Relaxed structures from a DFT study of these cases:
- a 2-atom Ti cluster on hydroxylated α-Al2O3(0001), with 15.3 bridging OH per nm²
- a single Ti adatom on hydroxylated α-Al2O3(0001), with 15.3 bridging OH per nm²
- a 3-atom Ti cluster on hydroxylated α-Al2O3(0001), with 15.3 bridging OH per nm²

They can include metastable forms and reference structures, such as a clean host or a free molecule. Learned potentials proposed many of the starting structures, and made any amorphous part.

A slab (Al49H21O84Ti, net moment 2 μB), relaxed in rev-vdW-DF2 with the first 35 atoms held:
155
Lattice="12.5758 0 0 -6.2879 10.891 0 0 0 26" pbc="T T F"
Al 0.001 0 2
Al 8.085 1.556 2
Al 3.594 3.112 2
Al -0.897 4.668 2
Al 7.187 6.224 2
Al 2.696 7.78 2
Al -1.796 9.336 2
O 11.002 0.59 2.137
O 1.299 1.069 2.137
O 3.871 1.453 2.137
O 6.511 2.146 2.137
O 9.383 2.625 2.137
O -0.621 3.009 2.137
O 2.019 3.702 2.137
O 4.892 4.181 2.137
O 7.464 4.565 2.137
O -2.472 5.258 2.137
O 0.401 5.737 2.137
O 2.972 6.121 2.137
O 5.612 6.814 2.137
O -4.091 7.293 2.137
O -1.519 7.677 2.137
O 1.121 8.369 2.137
O 3.994 8.848 2.137
O 6.565 9.233 2.137
O -3.37 9.925 2.137
O -0.498 10.404 2.137
O 2.074 10.788 2.137
Al 5.39 1.038 3.002
Al 0.899 2.594 3.002
Al 8.984 4.149 3.002
Al 4.492 5.705 3.002
Al 0.001 7.261 3.002
Al -4.49 8.817 3.002
Al 3.594 10.373 3.002
Al 2.694 0.52 3.3
Al 10.78 2.075 3.302
Al 6.29 3.631 3.301
Al 1.797 5.185 3.3
Al -2.695 6.741 3.301
Al 5.393 8.299 3.3
Al 0.897 9.856 3.299
O 4.274 0.068 4.298
O 6.789 0.557 4.298
O 9.598 0.933 4.299
O -0.218 1.622 4.3
O 2.297 2.114 4.295
O 5.107 2.49 4.297
O 7.868 3.177 4.3
O 10.383 3.668 4.298
O 0.615 4.048 4.3
O 3.374 4.735 4.301
O 5.89 5.225 4.297
O 8.702 5.6 4.298
O -1.115 6.291 4.303
O 1.398 6.784 4.3
O 4.209 7.157 4.296
O 6.969 7.844 4.299
O -3.09 8.334 4.296
O -0.28 8.713 4.302
O 2.473 9.402 4.3
O 4.991 9.892 4.298
O -4.773 10.268 4.296
Al 8.086 1.556 5.183
Al 3.594 3.109 5.179
Al -0.9 4.665 5.182
Al 7.19 6.221 5.182
Al 2.698 7.782 5.159
Al -1.799 9.336 5.171
Al -6.284 10.889 5.183
Al 5.387 1.044 5.641
Al 0.892 2.588 5.64
Al 8.98 4.147 5.646
Al 4.496 5.702 5.638
Al -0.006 7.264 5.642
Al -4.495 8.814 5.641
Al 3.598 10.379 5.64
O 8.364 0.113 6.505
O 11.19 0.481 6.505
O 1.117 0.961 6.504
O 3.866 1.677 6.501
O 6.698 2.035 6.503
O 9.203 2.515 6.508
O -0.619 3.235 6.508
O 2.198 3.589 6.502
O 4.704 4.074 6.504
O 7.459 4.786 6.502
O -2.287 5.146 6.507
O 0.219 5.641 6.512
O 2.957 6.341 6.497
O 5.796 6.705 6.501
O 8.303 7.185 6.504
O -1.516 7.898 6.516
O 1.294 8.261 6.537
O 3.81 8.741 6.498
O 6.563 9.455 6.501
O -3.186 9.813 6.496
O -0.684 10.294 6.499
Al 2.697 0.516 7.44
Al 6.29 3.627 7.444
Al 1.789 5.173 7.412
Al -2.7 6.735 7.45
Al 0.89 9.88 7.419
Al 10.787 2.069 7.452
Al 5.411 8.301 7.45
Al 2.719 7.783 7.726
Al 12.557 0.019 7.785
Al 8.072 1.585 7.788
Al 3.568 3.136 7.78
Al -0.924 4.684 7.784
Al 7.162 6.242 7.78
Al -1.825 9.342 7.757
O 6.927 0.451 8.642
O 9.61 1.072 8.628
O 5.109 2.645 8.626
O 0.633 4.25 8.636
O 8.7 5.748 8.628
O 4.235 7.31 8.607
O -4.76 10.419 8.62
H 4.83 0.624 8.692
O -0.411 1.546 8.691
O 2.429 2.007 8.663
H 0.359 2.157 8.726
O 7.661 3.107 8.689
O 10.519 3.55 8.667
H 8.415 3.739 8.725
O 3.167 4.689 8.663
O 6.011 5.116 8.656
H 3.951 5.286 8.685
O -1.342 6.198 8.696
O 6.778 7.772 8.683
O -2.95 8.226 8.668
H 7.542 8.391 8.716
O -0.272 8.919 8.73
O 2.278 9.292 8.699
O 5.115 9.784 8.655
O -2.207 10.876 8.669
O 1.581 6.75 8.778
H -0.595 6.821 8.799
H 3.024 9.936 8.797
H 2.784 1.741 9.526
H -1.701 3.283 9.53
H 6.356 4.858 9.526
H 8.878 5.996 9.547
H 2.083 6.277 9.483
H -2.583 7.983 9.535
H 5.423 9.523 9.539
H -4.582 10.63 9.548
H 7.174 0.216 9.562
H 9.764 1.28 9.561
H 5.293 2.856 9.552
H 0.778 4.517 9.557
H 4.339 7.52 9.552
H -0.422 9.461 9.558
Ti 1.301 8.363 10.435

A slab (Al49H21O84Ti2, net moment 6 μB), relaxed in r2SCAN+rVV10 with the first 35 atoms held:
156
Lattice="12.5758 0 0 -6.2879 10.891 0 0 0 26" pbc="T T F"
Al 0.001 0 2
Al 8.085 1.556 2
Al 3.594 3.112 2
Al -0.897 4.668 2
Al 7.187 6.224 2
Al 2.696 7.78 2
Al -1.796 9.336 2
O 11.002 0.59 2.137
O 1.299 1.069 2.137
O 3.871 1.453 2.137
O 6.511 2.146 2.137
O 9.383 2.625 2.137
O -0.621 3.009 2.137
O 2.019 3.702 2.137
O 4.892 4.181 2.137
O 7.464 4.565 2.137
O -2.472 5.258 2.137
O 0.401 5.737 2.137
O 2.972 6.121 2.137
O 5.612 6.814 2.137
O -4.091 7.293 2.137
O -1.519 7.677 2.137
O 1.121 8.369 2.137
O 3.994 8.848 2.137
O 6.565 9.233 2.137
O -3.37 9.925 2.137
O -0.498 10.404 2.137
O 2.074 10.788 2.137
Al 5.39 1.038 3.002
Al 0.899 2.594 3.002
Al 8.984 4.149 3.002
Al 4.492 5.705 3.002
Al 0.001 7.261 3.002
Al -4.49 8.817 3.002
Al 3.594 10.373 3.002
Al 2.696 0.518 3.281
Al 10.779 2.075 3.28
Al 6.288 3.63 3.282
Al 1.798 5.188 3.279
Al -2.695 6.743 3.28
Al 5.391 8.298 3.283
Al 0.9 9.855 3.282
O 4.278 0.063 4.285
O 6.79 0.556 4.282
O 9.6 0.936 4.283
O -0.215 1.622 4.278
O 2.298 2.114 4.271
O 5.107 2.486 4.28
O 7.868 3.175 4.285
O 10.378 3.671 4.275
O 0.612 4.048 4.271
O 3.379 4.735 4.275
O 5.89 5.223 4.278
O 8.696 5.598 4.282
O -1.118 6.293 4.275
O 1.401 6.789 4.276
O 4.208 7.156 4.279
O 6.972 7.844 4.282
O -3.092 8.335 4.281
O -0.284 8.714 4.283
O 2.481 9.403 4.286
O 4.996 9.898 4.281
O -4.772 10.264 4.277
Al 3.594 3.108 5.145
Al -0.904 4.669 5.139
Al 0.01 0.001 5.151
Al 8.083 1.552 5.158
Al 7.181 6.22 5.153
Al 2.7 7.781 5.156
Al -1.8 9.335 5.157
Al 5.385 1.03 5.624
Al 0.901 2.591 5.6
Al 8.974 4.153 5.612
Al 4.489 5.703 5.61
Al 0 7.282 5.602
Al -4.49 8.813 5.615
Al 3.602 10.374 5.617
O -0.619 3.241 6.449
O 2.207 3.604 6.433
O 0.214 5.659 6.437
O 8.379 0.131 6.473
O 11.192 0.486 6.476
O 1.116 0.954 6.454
O 3.858 1.667 6.467
O 6.696 2.024 6.474
O 9.201 2.538 6.482
O 4.694 4.069 6.464
O 7.451 4.776 6.475
O -2.288 5.141 6.47
O 2.97 6.342 6.468
O 5.798 6.699 6.46
O 8.295 7.171 6.468
O -1.52 7.898 6.47
O 1.311 8.258 6.481
O 3.824 8.738 6.465
O 6.568 9.452 6.467
O -3.182 9.806 6.469
O -0.67 10.287 6.483
Al 2.703 0.501 7.426
Al 10.79 2.094 7.377
Al 6.255 3.606 7.4
Al 1.772 5.183 7.353
Al -2.71 6.729 7.371
Al 5.412 8.294 7.406
Al 0.928 9.858 7.396
Al 12.558 0 7.718
Al 8.082 1.585 7.741
Al 3.553 3.118 7.71
Al -0.838 4.722 7.705
Al 7.146 6.222 7.723
Al 2.73 7.793 7.731
Al -1.807 9.338 7.727
H 0.53 2.062 8.345
O 2.403 2.017 8.543
O 6.964 0.431 8.617
O 9.644 1.174 8.595
O -0.314 1.609 8.572
O 5.075 2.647 8.564
O 7.607 3.087 8.64
O 0.652 4.314 8.578
O 3.169 4.674 8.613
O 5.993 5.108 8.586
H 3.946 5.267 8.637
O 8.677 5.686 8.601
O -1.415 6.18 8.608
O 4.257 7.319 8.56
O 6.785 7.751 8.622
O -2.969 8.208 8.583
O -0.261 8.82 8.618
O 2.289 9.314 8.611
O 5.139 9.791 8.607
O -4.775 10.443 8.585
O -2.216 10.845 8.629
H 4.786 0.608 8.696
O -1.867 3.556 8.689
H 8.194 3.852 8.692
O 1.643 6.671 8.685
H 7.538 8.366 8.652
H 3.042 9.924 8.683
H 0.846 7.207 8.805
H -0.839 6.896 8.885
H 9.918 4.024 8.976
H 7.331 0.182 9.47
H 9.784 1.485 9.497
H 2.321 2.094 9.511
H 5.205 2.831 9.496
H 6.236 4.886 9.487
H 8.821 6.024 9.49
H 4.376 7.482 9.497
H -2.717 8.009 9.487
H -0.148 9.177 9.504
H 5.456 9.545 9.479
H -4.618 10.72 9.49
Ti -0.197 3.215 10.218
Ti 1.671 4.973 10.266
H 1.61 3.124 10.915

A slab (Al49H21O84Ti2, net moment 6 μB), relaxed in PBEsol with the first 35 atoms held:
156
Lattice="12.5758 0 0 -6.2879 10.891 0 0 0 26" pbc="T T F"
Al 0.001 0 2
Al 8.085 1.556 2
Al 3.594 3.112 2
Al -0.897 4.668 2
Al 7.187 6.224 2
Al 2.696 7.78 2
Al -1.796 9.336 2
O 11.002 0.59 2.137
O 1.299 1.069 2.137
O 3.871 1.453 2.137
O 6.511 2.146 2.137
O 9.383 2.625 2.137
O -0.621 3.009 2.137
O 2.019 3.702 2.137
O 4.892 4.181 2.137
O 7.464 4.565 2.137
O -2.472 5.258 2.137
O 0.401 5.737 2.137
O 2.972 6.121 2.137
O 5.612 6.814 2.137
O -4.091 7.293 2.137
O -1.519 7.677 2.137
O 1.121 8.369 2.137
O 3.994 8.848 2.137
O 6.565 9.233 2.137
O -3.37 9.925 2.137
O -0.498 10.404 2.137
O 2.074 10.788 2.137
Al 5.39 1.038 3.002
Al 0.899 2.594 3.002
Al 8.984 4.149 3.002
Al 4.492 5.705 3.002
Al 0.001 7.261 3.002
Al -4.49 8.817 3.002
Al 3.594 10.373 3.002
Al 2.695 0.518 3.293
Al 10.779 2.075 3.292
Al 6.288 3.629 3.294
Al 1.798 5.188 3.29
Al -2.695 6.743 3.291
Al 5.391 8.299 3.295
Al 0.9 9.856 3.294
O 4.276 0.066 4.296
O 6.788 0.553 4.294
O 9.602 0.936 4.293
O -0.217 1.625 4.289
O 2.296 2.112 4.28
O 5.109 2.485 4.291
O 7.866 3.177 4.295
O 10.377 3.669 4.285
O 0.613 4.049 4.28
O 3.378 4.737 4.285
O 5.888 5.221 4.288
O 8.698 5.598 4.291
O -1.119 6.296 4.285
O 1.401 6.789 4.286
O 4.211 7.156 4.288
O 6.971 7.845 4.292
O -3.094 8.333 4.291
O -0.282 8.715 4.293
O 2.48 9.406 4.296
O 4.995 9.896 4.29
O -4.77 10.264 4.286
Al 0.011 0.002 5.163
Al 8.084 1.552 5.174
Al 3.592 3.108 5.157
Al -0.904 4.669 5.151
Al 7.181 6.219 5.165
Al 2.702 7.782 5.168
Al -1.801 9.335 5.17
Al 5.383 1.03 5.639
Al 0.899 2.592 5.614
Al 8.973 4.152 5.625
Al 4.489 5.702 5.621
Al 0.001 7.285 5.613
Al -4.492 8.813 5.626
Al 3.603 10.376 5.629
O 2.205 3.609 6.447
O 8.382 0.134 6.493
O 11.192 0.488 6.495
O 1.117 0.952 6.472
O 3.852 1.667 6.488
O 6.696 2.022 6.496
O 9.202 2.539 6.502
O -0.618 3.249 6.47
O 4.692 4.067 6.481
O 7.449 4.775 6.495
O -2.288 5.144 6.486
O 0.216 5.662 6.457
O 2.971 6.346 6.484
O 5.798 6.698 6.478
O 8.293 7.169 6.487
O -1.521 7.9 6.487
O 1.313 8.259 6.502
O 3.827 8.738 6.483
O 6.567 9.451 6.486
O -3.184 9.806 6.489
O -0.668 10.286 6.504
Al 10.794 2.1 7.403
Al 6.251 3.601 7.425
Al 1.779 5.19 7.369
Al -2.714 6.731 7.387
Al 5.414 8.291 7.43
Al 0.934 9.861 7.415
Al 2.698 0.499 7.456
Al 3.547 3.118 7.734
Al -0.843 4.738 7.73
Al 6.265 10.887 7.743
Al 8.085 1.59 7.773
Al 7.142 6.217 7.75
Al 2.732 7.795 7.758
Al -1.81 9.342 7.753
H 0.583 2.04 8.36
O 9.653 1.176 8.633
O -0.301 1.62 8.594
O 2.376 2.025 8.571
O 5.07 2.627 8.594
O 0.656 4.312 8.611
O 3.171 4.686 8.635
O 5.974 5.105 8.613
O 8.68 5.659 8.633
O -1.41 6.209 8.636
O 4.262 7.301 8.587
O -2.988 8.209 8.611
O 2.297 9.323 8.645
O 5.126 9.786 8.639
O -4.78 10.435 8.622
O 6.963 0.424 8.654
H 4.79 0.636 8.716
O 7.605 3.099 8.673
O -1.86 3.566 8.729
H 8.19 3.888 8.704
H 3.96 5.29 8.657
O 1.642 6.672 8.726
O 6.792 7.754 8.655
H 7.562 8.372 8.675
O -0.26 8.79 8.652
H 3.07 9.933 8.703
O -2.214 10.852 8.66
H -0.828 6.971 8.823
H 0.842 7.229 8.854
H 9.915 4.046 9.014
H 7.38 0.144 9.487
H 9.798 1.522 9.536
H 2.256 2.157 9.55
H 5.192 2.847 9.53
H 6.238 4.863 9.516
H 8.829 6.024 9.521
H 4.375 7.49 9.53
H -2.692 7.979 9.506
H -0.145 9.168 9.541
H 5.485 9.52 9.502
H -4.631 10.763 9.524
Ti -0.166 3.204 10.193
Ti 1.672 4.966 10.257
H 1.605 3.137 10.918

A slab (Al49H21O84Ti2, net moment 5.8 μB), relaxed in rev-vdW-DF2 with the first 35 atoms held:
156
Lattice="12.5758 0 0 -6.2879 10.891 0 0 0 26" pbc="T T F"
Al 0.001 0 2
Al 8.085 1.556 2
Al 3.594 3.112 2
Al -0.897 4.668 2
Al 7.187 6.224 2
Al 2.696 7.78 2
Al -1.796 9.336 2
O 11.002 0.59 2.137
O 1.299 1.069 2.137
O 3.871 1.453 2.137
O 6.511 2.146 2.137
O 9.383 2.625 2.137
O -0.621 3.009 2.137
O 2.019 3.702 2.137
O 4.892 4.181 2.137
O 7.464 4.565 2.137
O -2.472 5.258 2.137
O 0.401 5.737 2.137
O 2.972 6.121 2.137
O 5.612 6.814 2.137
O -4.091 7.293 2.137
O -1.519 7.677 2.137
O 1.121 8.369 2.137
O 3.994 8.848 2.137
O 6.565 9.233 2.137
O -3.37 9.925 2.137
O -0.498 10.404 2.137
O 2.074 10.788 2.137
Al 5.39 1.038 3.002
Al 0.899 2.594 3.002
Al 8.984 4.149 3.002
Al 4.492 5.705 3.002
Al 0.001 7.261 3.002
Al -4.49 8.817 3.002
Al 3.594 10.373 3.002
Al 2.696 0.518 3.3
Al 10.779 2.075 3.299
Al 6.289 3.629 3.301
Al 1.798 5.188 3.298
Al -2.695 6.743 3.298
Al 5.391 8.299 3.302
Al 0.9 9.856 3.301
O 4.276 0.065 4.305
O 6.79 0.553 4.303
O 9.601 0.938 4.303
O -0.218 1.624 4.299
O 2.297 2.112 4.291
O 5.109 2.487 4.3
O 7.866 3.176 4.305
O 10.379 3.669 4.296
O 0.613 4.05 4.292
O 3.376 4.736 4.296
O 5.889 5.221 4.298
O 8.698 5.599 4.302
O -1.12 6.295 4.296
O 1.402 6.788 4.297
O 4.21 7.157 4.299
O 6.969 7.845 4.302
O -3.092 8.333 4.301
O -0.282 8.716 4.303
O 2.479 9.405 4.306
O 4.996 9.896 4.3
O -4.771 10.266 4.296
Al 0.01 0.002 5.177
Al 8.084 1.553 5.187
Al 3.594 3.107 5.171
Al -0.904 4.67 5.167
Al 7.181 6.219 5.18
Al 2.701 7.782 5.182
Al -1.801 9.335 5.183
Al 0.899 2.591 5.629
Al 8.973 4.152 5.642
Al 4.489 5.703 5.638
Al 0.001 7.284 5.63
Al -4.492 8.813 5.642
Al 3.603 10.376 5.645
Al 5.386 1.03 5.652
O 8.38 0.132 6.513
O 11.192 0.49 6.515
O 1.119 0.954 6.493
O 3.856 1.667 6.504
O 6.696 2.025 6.514
O 9.204 2.539 6.525
O -0.617 3.245 6.495
O 2.203 3.605 6.476
O 4.694 4.069 6.504
O 7.45 4.773 6.516
O -2.29 5.144 6.51
O 0.217 5.66 6.48
O 2.97 6.342 6.507
O 5.797 6.7 6.499
O 8.295 7.17 6.506
O -1.521 7.899 6.508
O 1.311 8.26 6.522
O 3.828 8.739 6.503
O 6.566 9.45 6.506
O -3.184 9.808 6.506
O -0.668 10.287 6.524
Al 10.794 2.098 7.429
Al 6.254 3.602 7.449
Al 1.777 5.188 7.397
Al -2.713 6.733 7.415
Al 0.932 9.861 7.443
Al 2.702 0.498 7.468
Al 5.414 8.292 7.456
Al 8.084 1.587 7.797
Al 3.552 3.122 7.76
Al -0.843 4.734 7.759
Al 7.143 6.219 7.777
Al 2.733 7.796 7.783
Al -1.808 9.342 7.779
Al 6.266 10.889 7.77
H 0.566 2.055 8.409
O -0.304 1.616 8.629
O 2.38 2.023 8.6
O 5.071 2.629 8.625
O 5.977 5.107 8.643
O 4.26 7.304 8.62
O -2.987 8.216 8.639
O -4.775 10.433 8.642
O 6.953 0.432 8.677
O 9.651 1.17 8.659
O 7.604 3.089 8.706
O 0.654 4.312 8.65
O 3.17 4.683 8.675
H 3.954 5.287 8.702
O 8.679 5.671 8.667
O -1.406 6.207 8.663
O 6.791 7.754 8.683
H 7.556 8.373 8.714
O -0.261 8.8 8.683
O 2.296 9.322 8.673
O 5.125 9.792 8.668
H 3.06 9.936 8.748
O -2.212 10.855 8.689
H 4.799 0.627 8.751
O -1.865 3.568 8.765
H 8.193 3.868 8.764
O 1.633 6.679 8.751
H -0.829 6.956 8.888
H 0.837 7.237 8.873
H 9.912 4.045 9.052
H 7.321 0.18 9.54
H 9.789 1.482 9.573
H 2.379 2.036 9.582
H 5.213 2.838 9.561
H 6.219 4.892 9.558
H 8.813 6.028 9.562
H 4.376 7.49 9.565
H -2.725 8.009 9.551
H -0.152 9.159 9.581
H 5.449 9.546 9.551
H -4.628 10.712 9.561
Ti -0.174 3.211 10.273
Ti 1.651 5 10.317
H 1.566 3.221 11.082

A slab (Al49H21O84Ti3, net moment 4 μB), relaxed in r2SCAN+rVV10 with the first 35 atoms held:
157
Lattice="12.5758 0 0 -6.2879 10.891 0 0 0 26" pbc="T T F"
Al 0.001 0 2
Al 8.085 1.556 2
Al 3.594 3.112 2
Al -0.897 4.668 2
Al 7.187 6.224 2
Al 2.696 7.78 2
Al -1.796 9.336 2
O 11.002 0.59 2.137
O 1.299 1.069 2.137
O 3.871 1.453 2.137
O 6.511 2.146 2.137
O 9.383 2.625 2.137
O -0.621 3.009 2.137
O 2.019 3.702 2.137
O 4.892 4.181 2.137
O 7.464 4.565 2.137
O -2.472 5.258 2.137
O 0.401 5.737 2.137
O 2.972 6.121 2.137
O 5.612 6.814 2.137
O -4.091 7.293 2.137
O -1.519 7.677 2.137
O 1.121 8.369 2.137
O 3.994 8.848 2.137
O 6.565 9.233 2.137
O -3.37 9.925 2.137
O -0.498 10.404 2.137
O 2.074 10.788 2.137
Al 5.39 1.038 3.002
Al 0.899 2.594 3.002
Al 8.984 4.149 3.002
Al 4.492 5.705 3.002
Al 0.001 7.261 3.002
Al -4.49 8.817 3.002
Al 3.594 10.373 3.002
Al 2.697 0.519 3.282
Al 10.78 2.075 3.278
Al 6.288 3.631 3.281
Al 1.798 5.188 3.284
Al -2.694 6.743 3.279
Al 5.39 8.298 3.28
Al 0.898 9.853 3.282
O 4.279 0.064 4.285
O 6.788 0.557 4.28
O 9.597 0.933 4.281
O -0.217 1.621 4.282
O 2.297 2.115 4.28
O 5.107 2.49 4.278
O 7.869 3.175 4.28
O 10.383 3.667 4.272
O 0.612 4.042 4.278
O 3.376 4.735 4.281
O 5.889 5.23 4.278
O 8.699 5.599 4.274
O -1.115 6.291 4.278
O 1.4 6.786 4.282
O 4.209 7.158 4.282
O 6.969 7.847 4.276
O -3.09 8.338 4.275
O -0.28 8.713 4.281
O 2.478 9.4 4.286
O 4.992 9.894 4.279
O -4.777 10.267 4.278
Al 8.081 1.554 5.149
Al -0.902 4.669 5.139
Al 7.188 6.225 5.146
Al -6.287 10.89 5.149
Al 3.596 3.114 5.155
Al 2.697 7.776 5.159
Al -1.79 9.329 5.155
Al 5.387 1.036 5.617
Al 0.901 2.597 5.612
Al 8.976 4.153 5.606
Al 4.49 5.71 5.617
Al 0 7.26 5.626
Al -4.491 8.816 5.603
Al 3.588 10.371 5.608
O 8.297 7.188 6.448
O 8.364 0.128 6.467
O 11.184 0.476 6.465
O 1.108 0.959 6.464
O 3.866 1.68 6.459
O 6.694 2.034 6.468
O 9.202 2.53 6.47
O -0.625 3.227 6.471
O 2.201 3.594 6.47
O 4.703 4.079 6.465
O 7.453 4.783 6.451
O -2.287 5.127 6.455
O 0.227 5.623 6.45
O 2.973 6.353 6.468
O 5.803 6.71 6.477
O -1.507 7.904 6.47
O 1.293 8.261 6.494
O 3.803 8.744 6.467
O 6.563 9.448 6.471
O -3.188 9.816 6.453
O -0.677 10.298 6.488
Al 2.697 0.519 7.378
Al 10.778 2.067 7.362
Al 6.273 3.637 7.395
Al 1.809 5.196 7.417
Al -2.696 6.73 7.393
Al 5.376 8.295 7.384
Al 0.91 9.858 7.392
Al 12.555 0.025 7.723
Al 8.063 1.591 7.718
Al 3.562 3.13 7.73
Al -0.871 4.699 7.689
Al 7.195 6.228 7.709
Al 2.676 7.797 7.741
Al -1.851 9.337 7.725
H 7.457 8.557 8.46
O 6.971 0.447 8.639
H 4.774 0.641 8.635
O 9.611 1.142 8.573
O -0.416 1.559 8.614
O 2.422 1.994 8.588
H 0.361 2.149 8.633
O 5.105 2.653 8.567
O 7.641 3.105 8.615
H 8.341 3.772 8.637
O 0.637 4.22 8.58
O 3.184 4.652 8.627
O 6.045 5.136 8.611
O 8.676 5.843 8.629
O -1.367 6.131 8.594
O 1.563 6.675 8.617
O 4.237 7.339 8.571
O -2.849 8.169 8.639
O 2.28 9.33 8.622
O 5.141 9.783 8.595
H 3.036 9.94 8.639
O -4.766 10.408 8.555
O -2.237 10.885 8.604
O -1.982 3.579 8.729
H 3.947 5.252 8.662
O 6.851 7.809 8.651
O -0.328 8.971 8.746
H 7.444 0.184 9.435
H -1.428 3.109 9.372
H -0.289 9.69 9.389
H 9.746 1.43 9.477
H 2.742 1.742 9.457
H 5.279 2.893 9.477
H 0.704 4.549 9.481
H 6.432 4.896 9.461
H 1.887 6.409 9.481
H 4.386 7.544 9.494
H 5.451 9.549 9.472
H -4.54 10.584 9.47
Ti -2.584 5.327 10.097
Ti -1.444 7.468 10.081
Ti -3.893 7.347 10.168
H -1.02 5.9 11.12
H 8.455 5.749 11.219
H -2.7 8.428 11.217

A slab (Al49H21O84Ti3, net moment 2 μB), relaxed in PBEsol with the first 35 atoms held:
157
Lattice="12.5758 0 0 -6.2879 10.891 0 0 0 26" pbc="T T F"
Al 0.001 0 2
Al 8.085 1.556 2
Al 3.594 3.112 2
Al -0.897 4.668 2
Al 7.187 6.224 2
Al 2.696 7.78 2
Al -1.796 9.336 2
O 11.002 0.59 2.137
O 1.299 1.069 2.137
O 3.871 1.453 2.137
O 6.511 2.146 2.137
O 9.383 2.625 2.137
O -0.621 3.009 2.137
O 2.019 3.702 2.137
O 4.892 4.181 2.137
O 7.464 4.565 2.137
O -2.472 5.258 2.137
O 0.401 5.737 2.137
O 2.972 6.121 2.137
O 5.612 6.814 2.137
O -4.091 7.293 2.137
O -1.519 7.677 2.137
O 1.121 8.369 2.137
O 3.994 8.848 2.137
O 6.565 9.233 2.137
O -3.37 9.925 2.137
O -0.498 10.404 2.137
O 2.074 10.788 2.137
Al 5.39 1.038 3.002
Al 0.899 2.594 3.002
Al 8.984 4.149 3.002
Al 4.492 5.705 3.002
Al 0.001 7.261 3.002
Al -4.49 8.817 3.002
Al 3.594 10.373 3.002
Al 2.697 0.519 3.294
Al 10.78 2.075 3.29
Al 6.288 3.631 3.293
Al 1.798 5.188 3.296
Al -2.694 6.744 3.29
Al 5.39 8.298 3.292
Al 0.898 9.853 3.294
O 4.278 0.067 4.293
O 6.787 0.556 4.29
O 9.6 0.933 4.29
O -0.218 1.623 4.292
O 2.295 2.114 4.29
O 5.109 2.49 4.288
O 7.867 3.177 4.29
O 10.381 3.664 4.28
O 0.615 4.042 4.288
O 3.374 4.737 4.291
O 5.887 5.227 4.288
O 8.7 5.598 4.282
O -1.117 6.293 4.286
O 1.398 6.784 4.293
O 4.211 7.157 4.291
O 6.966 7.848 4.284
O -3.091 8.337 4.283
O -0.276 8.714 4.29
O 2.476 9.402 4.296
O 4.989 9.892 4.287
O -4.774 10.268 4.286
Al -0.903 4.67 5.15
Al 8.082 1.553 5.162
Al 3.596 3.114 5.168
Al 7.186 6.224 5.16
Al 2.697 7.776 5.173
Al -1.789 9.329 5.17
Al -6.287 10.888 5.16
Al 5.387 1.035 5.63
Al 0.901 2.597 5.623
Al 8.973 4.153 5.616
Al 4.488 5.709 5.63
Al 0.001 7.261 5.637
Al -4.492 8.817 5.614
Al 3.586 10.37 5.62
O 8.365 0.131 6.486
O 11.185 0.473 6.485
O 1.106 0.956 6.481
O 3.864 1.682 6.476
O 6.695 2.035 6.491
O 9.202 2.53 6.487
O -0.626 3.225 6.489
O 2.196 3.596 6.494
O 4.702 4.078 6.485
O 7.453 4.784 6.472
O -2.287 5.124 6.469
O 0.222 5.625 6.473
O 2.97 6.353 6.487
O 5.803 6.707 6.496
O 8.293 7.187 6.46
O -1.506 7.905 6.485
O 1.294 8.262 6.516
O 3.805 8.744 6.484
O 6.559 9.449 6.483
O -3.184 9.814 6.467
O -0.677 10.3 6.508
Al 2.697 0.515 7.391
Al 10.78 2.063 7.375
Al 6.273 3.638 7.417
Al 1.804 5.199 7.447
Al -2.703 6.733 7.4
Al 5.38 8.292 7.404
Al 0.91 9.86 7.418
Al 8.064 1.596 7.746
Al -0.883 4.693 7.713
Al 7.198 6.236 7.742
Al 12.555 0.02 7.75
Al 3.556 3.132 7.757
Al 2.676 7.8 7.768
Al -1.85 9.332 7.759
H 7.473 8.572 8.504
O 4.047 0.005 8.635
O 9.622 1.13 8.598
O -0.398 1.567 8.648
O 2.401 1.99 8.614
H 0.413 2.14 8.648
O 5.104 2.632 8.595
O 0.629 4.231 8.622
O 6.044 5.132 8.648
O -1.394 6.136 8.621
O 4.241 7.321 8.598
O 5.132 9.78 8.633
O -4.758 10.378 8.567
O 6.982 0.446 8.689
H 4.771 0.674 8.653
O 7.649 3.117 8.65
H 8.345 3.811 8.659
O 3.19 4.661 8.661
H 3.966 5.269 8.678
O 8.699 5.84 8.654
O 1.56 6.679 8.657
O 6.843 7.817 8.68
O -2.852 8.146 8.658
O 2.296 9.344 8.654
H 3.074 9.951 8.652
O -1.962 3.557 8.784
O -0.321 8.991 8.786
H -1.322 3.046 9.331
H 7.525 0.119 9.43
H -0.305 9.756 9.395
H 9.759 1.474 9.492
H 2.753 1.701 9.471
H 5.28 2.911 9.505
H 0.633 4.633 9.511
H 6.479 4.877 9.484
H 1.937 6.376 9.499
H 4.393 7.57 9.52
H 5.511 9.505 9.483
H -4.487 10.512 9.489
Ti -2.553 5.32 10.147
Ti -1.431 7.435 10.104
Ti -3.843 7.286 10.208
H -0.939 5.836 11.052
H -2.68 8.466 11.122
H 8.494 5.688 11.199
